Relaxed structures: NbSn on amorphous HfO2

The learned potential PET-MAD made the oxide and the electrode by melting and quenching. DFT then relaxed the atoms toward forces of 0.1 eV/Å.

A periodic stack of oxide and electrode (Hf42Nb27O84Sn27), relaxed in r2SCAN:
180
Lattice="10.5 0 0 0 10.5 0 0 0 27.1596" pbc="T T T"
O 9.948 0.103 0.094
Hf 3.059 1.919 0.225
O 4.013 3.798 0.155
O 1.843 5.946 0.164
O 8.685 3.387 0.529
O 4.66 8.498 0.533
Hf 6.725 2.829 0.628
Hf 5.6 10.278 0.649
Hf 6.119 6.875 0.727
O 7.248 8.893 1.009
O 10.117 5.377 1.081
O 2.073 8.385 1.166
O 4.121 6.339 1.319
O 10.005 8.169 1.323
O 5.021 1.712 1.451
O 2.4 0.538 1.561
Hf 0.196 3.511 1.601
O 7.832 6.208 1.676
Hf 0.529 9.987 1.718
O 2.297 3.03 1.903
Hf 0.841 6.758 1.97
O 5.878 4.124 2.177
Hf 3.886 4.455 2.226
O 0.11 1.578 2.351
O 7.368 2.142 2.589
Hf 8.303 8.099 2.624
Hf 4.043 8.197 2.642
O 5.086 10.037 2.637
O 5.947 7.446 2.806
O 9.178 10.015 2.763
O 1.104 4.867 3.02
O 2.344 7.185 3.363
Hf 5.546 1.411 3.543
Hf 2.288 1.489 3.483
Hf 7.396 4.253 3.488
O 9.325 3.51 3.646
Hf 8.964 1.265 3.686
O 9.855 7.123 3.689
O 3.922 2.922 3.756
O 1.305 10.116 3.789
O 4.316 5.519 3.892
O 7.653 8.566 4.453
O 7.109 0.647 4.585
O 7.512 5.859 4.64
O 3.904 0.678 4.661
O 4.298 8.228 4.74
O 1.131 2.344 4.808
O 6.238 3.347 4.795
Hf 0.577 4.23 4.857
Hf 6.006 7.159 5.099
Hf 2.909 6.782 5.258
O 9.501 0.491 5.447
Hf 4.41 4.079 5.521
O 2.374 4.819 5.587
Hf 9.085 6.985 5.591
Hf 0.742 9.734 5.725
O 1.422 7.857 5.871
O 9.957 5.3 6.065
Hf 7.758 9.841 6.106
O 4.759 5.978 6.262
O 9.569 8.732 6.452
O 7.211 7.721 6.594
Hf 4.033 0.664 6.664
O 2.161 0.032 6.794
O 4.155 2.584 6.786
O 5.887 10.312 6.853
Sn 8.929 0.298 9.034
Sn 2.192 7.986 9.246
Sn 5.686 10.266 9.206
Sn 0.954 1.839 9.616
Nb 3.007 0.06 10.146
Sn 9.745 4.664 10.105
Sn 6.822 2.098 10.404
Sn 3.502 5.663 10.509
Nb 5.464 7.849 10.564
Sn 8.195 6.965 10.686
Nb 0.355 9.564 10.961
Nb 6.324 4.763 11.425
Nb 7.63 9.813 11.489
Nb 9.445 2.27 11.568
Nb 0.849 6.689 11.638
Nb 3.243 8.497 11.912
Sn 4.267 2.838 12.268
Nb 1.975 1.076 12.355
Nb 5.219 10.489 12.39
Sn 1.219 3.962 12.649
Nb 6.219 7.211 13.03
Nb 9.32 7.97 13.039
Nb 8.717 4.911 13.077
Nb 7.285 2.045 13.302
Sn 9.685 0.196 13.382
Nb 3.377 6.17 13.505
Nb 1.435 8.744 13.841
Sn 5.878 4.363 14.345
Nb 7.12 9.377 14.432
Nb 0.362 5.954 14.571
Sn 4.187 8.96 14.633
Nb 10.365 2.591 14.781
Nb 5.175 1.447 14.977
Sn 2.217 0.826 15.239
Nb 2.928 4.03 15.202
Sn 8.255 6.812 15.329
Nb 5.383 6.751 15.76
Nb 10.057 9.073 15.804
Nb 8.451 3.954 15.88
Sn 8.098 0.961 16.027
Nb 2.521 6.783 15.99
Sn 0.701 4.361 16.993
Sn 5.525 9.823 17.265
Sn 3.482 2.461 17.602
Nb 7.957 8.499 17.584
Sn 0.033 1.611 17.746
Sn 6.335 2.633 17.793
Sn 7.132 5.625 17.854
Nb 9.889 6.643 17.858
Sn 4.124 5.328 18.003
Sn 2.755 10.18 18.352
Sn 2.172 7.313 18.897
Sn 10.357 9.279 18.979
Sn 7.858 0.557 19.131
O 10.108 6.068 19.953
O 2.774 0.777 20.311
O 7.009 4.686 20.279
O 7.521 8.025 20.696
Hf 8.221 6.221 20.763
Hf 1.364 2.126 20.907
O 1.775 4.047 21.039
O 5.522 10.101 21.056
O 10.073 1.881 21.485
Hf 1.007 5.921 21.558
O 4.629 2.893 21.689
Hf 4.187 0.792 21.754
Hf 6.299 4.071 22.014
Hf 6.932 9.196 22.147
O 3.05 5.983 22.232
O 9.011 9.892 22.233
O 9.589 5.847 22.33
O 7.035 5.898 22.521
O 3.079 9.65 22.648
O 2.337 1.951 22.671
O 7.908 3.181 22.741
O 1.094 7.683 22.768
Hf 3.1 3.957 22.876
Hf 8.895 1.297 22.975
O 6.931 0.656 23.07
O 5.338 7.984 23.205
Hf 3.243 7.704 23.323
O 1.085 4.658 23.494
O 5.007 4.647 23.587
Hf 10.11 8.803 23.592
O 8.051 8.143 23.704
O 4.526 0.974 23.828
Hf 9.241 4.505 23.78
O 0.555 0.11 24.056
O 9.844 2.646 24.344
Hf 2.784 0.169 24.422
Hf 6.689 6.9 24.378
O 3.095 3.614 24.94
O 7.644 5.09 24.876
O 2.672 6.384 24.945
O 8.611 0.451 24.998
Hf 6.234 0.833 24.995
O 3.002 8.828 25.155
O 10.049 5.261 25.517
O 9.963 8.458 25.49
Hf 5.002 4.412 25.61
Hf 1.51 4.829 25.584
Hf 10.447 1.322 25.734
O 6.151 2.768 25.693
O 6.435 9.463 25.67
O 5.085 6.539 25.886
O 1.892 0.976 26.022
O 4.393 0.646 26.347
O 7.661 7.204 26.335
Hf 8.407 9.3 26.41
Hf 3.137 7.414 26.716
O 0.899 3.083 26.838
Hf 8.556 5.385 26.932
O 7.135 0.907 27.131
O 6.5 4.865 27.11

A periodic stack of oxide and electrode (Hf42Nb27O84Sn27), relaxed in r2SCAN:
180
Lattice="10.5 0 0 0 10.5 0 0 0 26.9867" pbc="T T T"
O 4.603 9.559 0.023
Hf 0.63 3.781 0.116
O 8.998 7.298 0.358
O 7.242 9.161 0.411
O 8.152 1.346 0.583
Hf 4.509 5.755 0.617
O 2.827 7.426 0.63
Hf 7.193 3.378 0.662
O 7.102 5.496 0.694
Hf 0.628 7.178 1.005
O 5.534 1.696 1.122
Hf 3.628 2.924 1.104
Hf 7.339 7.455 1.527
O 2.318 10.047 1.542
O 5.303 7.37 1.666
O 0.153 0.56 1.774
O 9.79 3.307 1.784
O 1.754 3.475 1.799
Hf 3.954 8.928 1.89
O 4.205 4.694 2.247
Hf 9.029 1.459 2.482
O 10.41 5.885 2.459
O 7.298 2.954 2.678
O 0.323 8.272 2.728
O 3.845 2.293 3.024
O 8.22 8.217 3.079
O 4.775 10.209 3.109
O 7.477 0.36 3.179
Hf 5.754 1.531 3.229
Hf 1.102 9.971 3.259
Hf 0.394 4.078 3.393
O 7.03 5.685 3.677
O 2.939 8.423 3.655
O 2.018 5.352 4.03
O 9.916 0.155 4.213
O 9.414 2.629 4.225
Hf 3.592 4.066 4.208
Hf 9.67 7.013 4.166
O 1.722 2.949 4.56
O 5.693 3.166 4.609
Hf 7.759 3.943 4.612
O 9.525 5.053 4.705
Hf 7.524 9.45 4.729
O 2.297 0.217 4.778
O 5.765 8.494 4.95
O 4.339 5.853 5.043
Hf 2.562 7.074 5.064
O 5.892 0.588 5.186
Hf 6.285 6.534 5.24
Hf 4.139 9.786 5.225
O 0.664 7.537 5.306
O 8.134 7.575 5.452
Hf 9.348 1.306 5.884
Hf 2.23 1.764 6.07
O 7.68 2.492 6.167
O 3.728 3.217 6.166
O 6.988 5.014 6.309
O 3.452 8.312 6.319
O 8.299 10.256 6.333
Hf 5.493 2.167 6.423
O 3.956 0.759 6.708
O 0.477 1.621 6.931
Sn 7.681 4.547 8.34
Sn 2.153 9.053 9.279
Sn 5.322 3.077 9.353
Sn 10.448 5.122 9.578
Sn 6.957 7.028 9.73
Sn 3.127 6.168 9.961
Sn 6.905 10.112 10.087
Sn 0.8 0.986 10.432
Sn 9.488 8.048 10.562
Sn 3.852 0.764 10.746
Nb 4.646 8.445 10.857
Nb 2.346 3.632 11.088
Nb 5.5 5.212 11.346
Sn 7.388 2.783 11.505
Nb 10.285 3.262 11.772
Nb 8.867 0.089 12.134
Nb 8.449 5.526 12.228
Nb 1.272 8.91 12.239
Sn 1.009 5.848 12.393
Nb 6.74 7.963 12.665
Sn 4.381 2.985 12.909
Nb 6.259 0.39 12.955
Nb 3.777 6.18 13.05
Sn 0.831 0.995 13.499
Nb 9.598 7.772 13.51
Sn 4.011 9.101 13.503
Nb 6.531 4.815 13.975
Nb 8.741 2.316 14.137
Nb 1.786 3.556 14.272
Nb 9.944 4.985 14.698
Nb 1.651 9.199 15.031
Nb 9.371 9.799 15.034
Nb 3.324 1.377 15.092
Sn 6.507 9.362 15.255
Sn 6.114 2.161 15.413
Sn 2.075 6.29 15.444
Nb 7.785 6.745 15.383
Nb 4.236 4.359 15.53
Nb 4.82 7.12 15.671
Nb 0.128 1.998 16.208
Nb 8.418 3.93 16.408
Nb 10.104 7.288 16.694
Sn 3.815 9.775 16.973
Sn 8.007 1.102 17.303
Sn 2.655 2.767 17.329
Nb 0.625 4.716 17.323
Sn 6.143 5.147 17.458
Sn 0.538 9.978 17.558
Nb 2.096 7.582 18.029
Sn 7.958 8.681 18.103
Nb 3.481 5.343 18.307
Sn 5.117 7.824 18.652
Sn 8.778 5.701 18.863
Sn 9.672 2.833 19.078
O 1.74 7.491 19.964
O 8.984 9.206 20.187
O 1.364 0.285 20.437
O 3.971 2.01 20.418
O 3.34 5.236 20.398
Hf 0.531 9.018 20.723
O 6.177 3.611 20.81
Hf 1.277 5.545 20.907
O 1.329 3.42 21.272
Hf 5.159 5.321 21.326
O 7.679 1.352 21.435
Hf 2.285 1.676 21.387
Hf 5.541 1.579 21.527
O 5.862 10.036 21.496
O 0.085 7.133 21.703
Hf 7.957 3.424 21.836
O 9.681 4.684 21.762
Hf 8.07 9.835 21.784
O 5.028 7.294 21.944
O 7.159 5.53 22.347
Hf 4.246 9.091 22.322
O 2.18 9.009 22.368
O 10.032 9.735 22.467
O 3.861 0.788 22.698
O 7.588 8.094 22.711
Hf 9.014 6.548 22.76
O 1.753 5.295 22.888
O 6.271 2.665 23.089
Hf 0.391 3.646 23.229
O 1.505 1.834 23.333
O 4.662 5.173 23.293
O 9.11 2.609 23.547
Hf 6.055 6.785 23.898
Hf 0.817 9.023 23.973
O 9.485 5.268 24.183
O 4.825 8.653 24.155
O 9.789 7.828 24.41
O 3.605 3.373 24.559
Hf 3.094 1.446 24.672
Hf 5.609 3.469 24.748
Hf 2.72 5.293 24.685
O 2.076 7.366 24.737
O 6.794 5.052 24.923
O 1.171 3.991 25.04
O 4.94 1.124 25.198
O 2.302 10.001 25.221
O 10.166 10.411 25.164
O 7.671 10.488 25.172
O 7.458 7.394 25.255
Hf 8.882 1.708 25.391
O 4.513 6.502 25.579
Hf 3.541 8.341 25.736
O 6.941 2.366 25.815
Hf 8.611 5.708 25.936
Hf 8.793 8.893 25.913
O 0.116 1.942 26.403
O 8.87 3.749 26.418
Hf 6.227 0.393 26.623
O 2.632 1.734 26.718
O 0.161 5.685 26.727
O 2.817 4.76 26.833
O 5.211 3.886 26.928
O 0.305 8.854 26.886
Hf 1.08 0.258 26.962

A periodic stack of oxide and electrode (Hf42Nb27O84Sn27), relaxed in r2SCAN:
180
Lattice="10.5 0 0 0 10.5 0 0 0 26.7898" pbc="T T T"
Hf 8.665 9.175 0.009
Hf 2.825 4.377 0.059
Hf 5.615 7.003 0.134
O 4.537 0.158 0.291
O 1.777 0.269 0.601
O 6.836 8.693 0.605
O 9.635 7.497 0.844
O 1.119 5.195 0.867
O 1.815 7.97 0.94
O 4.606 3.344 1.152
O 4.316 8.268 1.222
O 6.684 1.048 1.252
O 6.843 5.776 1.309
O 10.337 2.121 1.701
O 9.149 4.668 1.66
O 9.391 9.875 1.748
O 2.271 2.978 1.832
O 3.529 5.705 2.031
Hf 5.541 9.938 2.092
Hf 8.403 1.321 2.335
Hf 0.461 4.024 2.413
Hf 2.139 0.942 2.494
O 3.994 0.617 2.721
Hf 3.009 7.528 2.715
Hf 10.241 8.172 2.687
O 7.499 3.009 2.958
Hf 4.039 3.945 2.961
Hf 7.706 4.969 3.247
O 1.484 9.524 3.2
O 1.097 6.702 3.295
O 7.184 10.325 3.391
O 8.789 6.888 3.451
O 4.721 8.694 3.593
O 5.554 5.036 3.769
O 2.038 4.21 3.955
O 9.35 1.128 4.077
O 9.711 4.034 4.107
O 1.638 1.458 4.468
O 4.384 2.701 4.631
O 9.781 8.965 4.587
O 3.119 7.194 4.745
Hf 1.686 5.907 5.168
Hf 0.898 10.165 5.193
O 7.491 5.601 5.296
Hf 7.955 10.356 5.284
Hf 9.554 2.516 5.539
Hf 8.818 7.14 5.483
Hf 4.414 8.857 5.575
O 5.755 10.46 5.747
Hf 2.517 2.949 5.753
Hf 5.39 5.444 5.787
O 7.633 1.856 5.978
O 2.575 9.562 5.99
O 3.28 4.848 6.054
O 0.117 6.614 6.09
Hf 5.558 2.008 6.17
O 7.826 8.642 6.227
O 10.037 0.624 6.33
O 0.699 3.352 6.364
O 5.22 7.291 6.431
O 5.825 3.865 6.833
O 3.637 1.812 7.026
Nb 3.532 1.408 9.002
Sn 5.465 9.843 9.237
Sn 1.042 10.474 9.237
Sn 2.274 6.372 9.292
Sn 5.976 2.787 9.424
Sn 8.73 5.822 9.511
Sn 1.326 2.982 9.715
Sn 7.87 8.789 10.143
Nb 0.055 8.09 10.411
Sn 5.089 6.433 10.517
Nb 3.15 9 10.536
Sn 9.322 0.923 10.964
Nb 3.774 3.839 10.997
Nb 0.496 5.175 11.133
Sn 3.895 0.896 11.946
Sn 6.729 4.031 11.922
Nb 5.599 8.809 12.085
Nb 7.865 6.627 12.227
Nb 2.627 6.844 12.168
Nb 1.155 9.952 12.247
Nb 8.511 9.336 12.961
Sn 0.003 7.259 13.074
Nb 7.598 1.568 13.385
Sn 2.289 4.201 13.425
Sn 9.537 4.283 13.531
Nb 4.797 5.82 13.473
Nb 4.887 2.832 13.728
Nb 10.318 1.465 13.901
Sn 3.299 8.948 13.957
Nb 5.635 0.091 14.387
Sn 6.595 7.844 14.572
Nb 2.533 1.321 14.72
Nb 0.539 9.307 14.85
Sn 6.815 4.611 15.301
Nb 9.046 6.67 15.413
Nb 1.513 6.661 15.568
Sn 8.383 10.387 15.611
Nb 9.025 2.75 16.021
Nb 1.11 3.604 15.966
Nb 3.837 4.129 15.958
Nb 5.854 2.044 16.305
Sn 4.363 6.918 16.318
Nb 0.425 0.778 16.798
Sn 2.461 9.259 17.114
Sn 3.036 1.963 17.545
Nb 10.257 8.253 17.474
Sn 5.309 9.98 17.612
Sn 10.161 5.315 17.656
Sn 7.415 7.235 17.814
Sn 5.344 4.932 18.288
Sn 8.407 0.335 18.414
Sn 7.712 3.218 18.453
Nb 2.176 4.474 18.816
Nb 0.291 2.729 18.87
O 0.101 7.978 19.613
O 0.996 1.391 20.285
Hf 0.901 9.708 20.273
O 2.927 9.907 20.365
O 4.909 0.988 20.463
O 3.266 3.61 20.451
O 8.901 5.796 20.567
O 2.139 5.891 20.656
Hf 2.987 1.623 20.802
O 6.967 9.07 20.757
O 9.994 3.322 20.852
Hf 7.279 7.084 20.878
O 5.188 7.189 20.937
Hf 4.89 9.412 20.938
Hf 4.186 5.333 21.146
O 6.017 4.054 21.174
Hf 0.308 6.628 21.16
O 9.792 10.392 21.326
O 7.859 1.956 21.534
Hf 8.188 4.107 21.55
Hf 5.893 2.136 21.852
O 1.163 8.379 21.973
Hf 10.243 1.806 22.126
O 8.836 7.933 22.132
Hf 8.098 9.862 22.319
O 1.83 0.67 22.447
O 6.089 0.08 22.529
O 3.929 2.146 22.609
O 7.354 5.823 22.657
O 4.026 9.047 22.776
O 4.315 5.219 23.116
O 10.292 5.907 23.07
O 1.198 3.03 23.169
O 9.115 3.398 23.315
Hf 2.122 9.41 23.439
O 8.952 0.761 23.559
O 6.515 3.107 23.65
Hf 8.511 6.954 23.97
O 7.263 8.728 24.008
Hf 2.626 1.923 24.189
Hf 5.45 9.741 24.316
Hf 0.261 4.337 24.417
Hf 5.434 4.606 24.547
O 3.503 0.067 24.738
Hf 8.054 2.112 24.729
O 1.042 0.619 24.793
O 6.366 0.873 25.154
O 9.644 8.233 25.235
O 1.861 8.366 25.16
O 4.171 3.044 25.294
O 1.715 5.503 25.283
O 6.898 6.116 25.392
O 9.489 5.711 25.491
O 4.743 8.29 25.522
O 1.663 2.953 25.811
O 9.581 3.135 25.777
O 6.939 3.368 26.194
O 4.419 5.524 26.168
O 8.954 0.665 26.269
Hf 0.667 7.007 26.275
Hf 0.326 1.461 26.458
Hf 3.091 9.284 26.57
Hf 5.439 1.922 26.742
Hf 8.144 4.877 26.787
